Relaxed structures from a DFT study of the aqueous equilibrium [Ni(NH3)(H2O)5]²⁺ ⇌ [Ni(NH3)(OH)(H2O)4]⁺ + H⁺

They can include metastable forms and fragments. Learned potentials proposed many of the starting structures.

A dissolved species (13 H, 1 N, 1 Ni and 5 O atoms, charge +2, triplet), relaxed in B3LYP-D4 in a continuum of water:
20
pbc="F F F"
Ni 0 -0.004 -0.115
N 0.459 0.22 1.883
H 1.244 0.859 2.029
H -0.328 0.596 2.419
H 0.716 -0.668 2.323
O -0.432 -0.203 -2.171
O 0.629 -2.014 -0.196
O 1.908 0.653 -0.71
O -1.935 -0.688 0.348
O -0.697 1.977 -0.298
H -0.675 -1.104 -2.44
H -1.158 0.364 -2.481
H 0.186 -2.584 0.454
H 1.579 -2.135 -0.036
H 2.126 0.39 -1.619
H 2.651 0.341 -0.168
H -2.536 -0.676 -0.416
H -2.399 -0.195 1.044
H 0.013 2.637 -0.225
H -1.35 2.232 0.374

A dissolved species (11 H, 1 N, 1 Ni and 4 O atoms, charge +2, triplet), relaxed in B3LYP-D4 in a continuum of water:
17
pbc="F F F"
Ni -0.409 -0.119 0.078
N 1.502 0.439 -0.289
H 2.169 -0.302 -0.054
H 1.646 0.671 -1.276
H 1.767 1.265 0.255
O -1.06 1.456 1.225
O -1.362 0.745 -1.525
O -0.463 -1.904 -0.939
O -0.152 -1.186 1.815
H -0.295 -1.854 -1.895
H -1.065 2.327 0.793
H -1.321 1.715 -1.569
H 0.405 -1.98 1.745
H 0.127 -2.601 -0.606
H -0.598 1.585 2.07
H -1.084 0.431 -2.402
H 0.193 -0.689 2.576

A dissolved species (13 H, 1 N, 1 Ni and 5 O atoms, charge +2, triplet), relaxed in B3LYP-D4 in a continuum of water:
20
pbc="F F F"
Ni -0.038 0.053 0.12
N 1.048 -1.367 -0.907
H 1.241 -1.089 -1.873
H 1.953 -1.549 -0.466
H 0.559 -2.266 -0.951
O 1.709 0.944 0.883
O -0.144 -1.128 1.865
O -1.104 1.507 1.216
O -0.081 1.417 -1.486
O -1.864 -0.787 -0.501
H -1.877 -1.146 -1.403
H -1.694 1.139 1.894
H -0.45 1.048 -2.305
H 2.465 0.98 0.276
H 0.723 -1.303 2.266
H -2.606 -0.161 -0.466
H -1.66 2.094 0.678
H 0.795 1.756 -1.731
H 1.565 1.861 1.169
H -0.54 -2.003 1.72

A dissolved species (13 H, 1 N, 1 Ni and 5 O atoms, charge +2, triplet), relaxed in B3LYP-D4 in a continuum of water:
20
pbc="F F F"
Ni -0.064 -0.049 -0.021
N 1.608 -0.119 -1.227
H 1.377 -0.374 -2.19
H 2.087 0.785 -1.268
H 2.295 -0.803 -0.899
O -1.282 0.492 -1.648
O 0.265 1.985 0.436
O 1.051 -0.662 1.655
O -0.554 -2.066 -0.38
O -1.801 0.021 1.175
H -0.93 1.206 -2.206
H -2.162 0.796 -1.372
H 0.547 2.137 1.353
H -0.519 2.545 0.315
H 0.582 -0.528 2.495
H 1.908 -0.218 1.767
H -0.77 -2.249 -1.309
H 0.157 -2.688 -0.156
H -2.054 -0.838 1.551
H -1.742 0.628 1.931

A dissolved species with 12 outer waters (37 H, 1 N, 1 Ni and 17 O atoms, charge +2, triplet), relaxed in B3LYP-D4 in a continuum of water:
56
pbc="F F F"
Ni 0.542 -0.194 0.241
N 1.481 -1.379 -1.184
H 2.246 -0.874 -1.634
H 1.878 -2.236 -0.793
H 0.837 -1.664 -1.925
O 2.355 0.664 0.768
O 0.837 -1.605 1.817
O -0.395 1.031 1.698
O 0.076 1.223 -1.282
O -1.322 -1.143 -0.156
H -1.67 -0.82 -1.02
H -1.27 0.63 1.923
H -0.465 0.778 -1.977
H 3.011 0.748 0.031
H 1.619 -1.328 2.321
H -1.982 -0.913 0.547
H -0.609 1.912 1.322
H 0.837 1.668 -1.732
H 2.325 1.557 1.199
H 1.051 -2.52 1.471
O -0.905 -3.746 -0.865
H -1.669 -4.316 -0.685
H -1.149 -2.852 -0.517
O -1.234 -2.151 3.617
H -0.471 -1.999 3.012
H -1.432 -3.096 3.539
O 2.412 3.132 1.89
H 1.748 3.245 2.586
H 2.119 3.726 1.159
O -2.666 -0.436 2.05
H -2.346 -1.097 2.71
H -3.592 -0.193 2.284
O 2.128 2.714 -2.254
H 1.97 3.474 -1.64
H 2.081 3.077 -3.152
O 4.095 1.079 -1.29
H 4.262 0.343 -1.897
H 3.472 1.677 -1.767
O -0.813 -2.825 -3.487
H 0.082 -2.943 -3.841
H -0.803 -3.26 -2.602
O 1.491 4.522 -0.307
H 1.52 5.487 -0.397
H 0.541 4.282 -0.169
O -1.597 -0.331 -2.75
H -1.301 -1.2 -3.129
H -2.371 -0.054 -3.262
O 1.279 -4.014 0.764
H 0.483 -4.072 0.179
H 1.201 -4.751 1.388
O -0.897 3.307 0.14
H -1.793 3.63 -0.034
H -0.722 2.596 -0.524
O -5.25 0.251 2.713
H -5.897 0.059 2.016
H -5.356 1.199 2.89

A dissolved species (12 H, 1 N, 1 Ni and 5 O atoms, charge +1, triplet), relaxed in B3LYP-D4 in a continuum of water:
19
pbc="F F F"
Ni -0.094 -0.147 0.033
N 0.547 0.228 -1.914
H 0.205 -0.474 -2.574
H 1.568 0.226 -1.985
H 0.23 1.137 -2.26
O -0.738 -2.002 -0.264
O 1.873 -0.814 0.599
O -0.788 -0.355 2.058
O 0.56 1.803 0.677
O -1.991 0.775 -0.41
H -0.619 -2.262 -1.187
H 2.111 -0.584 1.512
H 1.874 -1.785 0.579
H -0.145 -0.082 2.731
H -0.968 -1.291 2.244
H 1.439 2.046 0.344
H -0.028 2.51 0.368
H -2.511 0.896 0.402
H -2.526 0.173 -0.954

A dissolved species (10 H, 1 N, 1 Ni and 4 O atoms, charge +1, triplet), relaxed in B3LYP-D4 in a continuum of water:
16
pbc="F F F"
Ni -0.103 -0.41 0.34
N -0.405 0.801 -1.282
H -1.367 0.734 -1.624
H -0.235 1.788 -1.066
H 0.206 0.561 -2.067
O 1.827 0.31 0.771
O -1.554 -1.627 0.663
O -0.777 0.982 1.78
O 0.878 -1.97 -0.697
H -2.273 -1.22 1.167
H 2.486 0.168 0.072
H 1.44 -1.694 -1.439
H -1.744 1.017 1.855
H -0.5 1.9 1.623
H 1.882 1.256 0.984
H 0.239 -2.595 -1.078

A dissolved species (12 H, 1 N, 1 Ni and 5 O atoms, charge +1, triplet), relaxed in B3LYP-D4 in a continuum of water:
19
pbc="F F F"
Ni 0.012 0.022 0.22
N 0.786 -0.61 -1.612
H 0.068 -0.967 -2.248
H 1.471 -1.361 -1.497
H 1.264 0.147 -2.108
O 1.982 -0.11 1.08
O -0.665 0.542 2.013
O -1.944 0.192 -0.657
O -0.306 -2.035 0.771
O 0.409 2.064 -0.337
H -2.191 -0.547 -1.237
H -1.247 1.311 1.945
H -0.866 -2.037 1.564
H 0.258 2.651 0.421
H 1.932 0.311 1.954
H 2.656 0.396 0.597
H -0.798 -2.555 0.115
H -2.622 0.201 0.038
H -0.199 2.384 -1.024

A dissolved species (12 H, 1 N, 1 Ni and 5 O atoms, charge +1, triplet), relaxed in B3LYP-D4 in a continuum of water:
19
pbc="F F F"
Ni 0.025 -0.037 0.103
N 1.228 -1.533 -0.682
H 2.13 -1.183 -1.013
H 1.43 -2.244 0.025
H 0.789 -2.016 -1.47
O 1.75 1.056 0.758
O -0.227 -0.745 1.955
O -1.206 1.535 0.989
O 0.087 1.041 -1.739
O -1.734 -0.998 -0.654
H -2.201 -0.464 -1.317
H -2.104 1.58 0.623
H -0.17 1.971 -1.637
H 1.958 0.798 1.671
H -0.655 -1.612 1.942
H -2.389 -1.16 0.045
H -1.267 0.927 1.759
H 0.963 1.068 -2.158
H 1.593 2.014 0.801

A dissolved species (12 H, 1 N, 1 Ni and 5 O atoms, charge +1, triplet), relaxed in B3LYP-D4 in a continuum of water:
19
pbc="F F F"
Ni 0.036 0.058 0.208
N 0.804 -0.597 -1.618
H 0.089 -1 -2.227
H 1.519 -1.318 -1.491
H 1.245 0.159 -2.148
O 1.996 -0.088 1.082
O -0.583 0.677 1.989
O -1.909 0.223 -0.691
O -0.31 -2 0.748
O 0.458 2.097 -0.351
H -2.232 -0.61 -1.072
H -1.546 0.634 2.059
H -0.763 -2.015 1.607
H 0.081 2.666 0.34
H 1.931 0.253 1.988
H 2.656 0.477 0.649
H -0.905 -2.471 0.142
H -2.585 0.48 -0.043
H 0.018 2.373 -1.171

A dissolved species (12 H, 1 N, 1 Ni and 5 O atoms, charge +1, triplet), relaxed in B3LYP-D4 in a continuum of water:
19
pbc="F F F"
Ni -0.004 0.014 0.214
N 0.775 -0.62 -1.615
H 0.062 -0.998 -2.245
H 1.476 -1.355 -1.495
H 1.234 0.142 -2.12
O 1.971 -0.11 1.069
O -0.724 0.508 1.997
O -1.958 0.183 -0.673
O -0.321 -2.038 0.776
O 0.397 2.055 -0.341
H -2.212 -0.559 -1.246
H -0.994 1.437 2.009
H -0.869 -2.041 1.579
H 0.273 2.659 0.409
H 1.918 0.298 1.949
H 2.639 0.41 0.592
H -0.826 -2.556 0.128
H -2.622 0.192 0.036
H -0.215 2.378 -1.022

A dissolved species with 12 outer waters (36 H, 1 N, 1 Ni and 17 O atoms, charge +1, triplet), relaxed in B3LYP-D4 in a continuum of water:
55
pbc="F F F"
Ni 0.006 0.371 0.422
N 1.108 -0.152 -1.268
H 0.675 -0.91 -1.797
H 2.039 -0.477 -1.004
H 1.235 0.625 -1.919
O 1.878 0.664 1.466
O -1.018 0.93 2.106
O -1.831 0.037 -0.639
O 0.043 -1.685 1.013
O 0.003 2.413 -0.254
H -2.131 -0.894 -0.512
H -1.745 0.307 2.244
H 0.038 -1.863 1.99
H -0.719 2.902 0.207
H 1.682 0.683 2.433
H 2.221 1.565 1.237
H -0.724 -2.167 0.622
H -2.59 0.63 -0.394
H -0.151 2.502 -1.232
O -1.419 0.049 -3.321
H -1.654 0.066 -2.358
H -2.263 0.12 -3.793
O -3.841 1.732 -0.018
H -4.15 2.205 -0.806
H -3.315 2.394 0.496
O 0.726 0.538 3.923
H 0.7 1.169 4.656
H -0.051 0.764 3.289
O -2.029 3.162 1.392
H -1.656 2.299 1.808
H -2.09 3.825 2.094
O 0.261 -2.122 3.677
H 0.427 -1.186 3.952
H -0.557 -2.379 4.128
O 2.243 -3.064 0.018
H 2.952 -2.408 0.212
H 1.436 -2.626 0.376
O 3.965 -1.023 0.777
H 3.247 -0.4 1.039
H 4.458 -0.56 0.083
O -0.959 -2.763 -2.955
H -1.045 -1.816 -3.195
H 0.012 -2.93 -2.866
O -0.223 2.521 -2.943
H -0.667 1.678 -3.203
H -0.779 3.226 -3.307
O 1.721 -3.318 -2.636
H 2.278 -2.681 -3.109
H 1.953 -3.2 -1.676
O 2.531 3.111 0.49
H 1.599 3.065 0.168
H 2.555 3.858 1.107
O -2.009 -2.665 -0.481
H -1.658 -2.812 -1.403
H -2.717 -3.31 -0.337
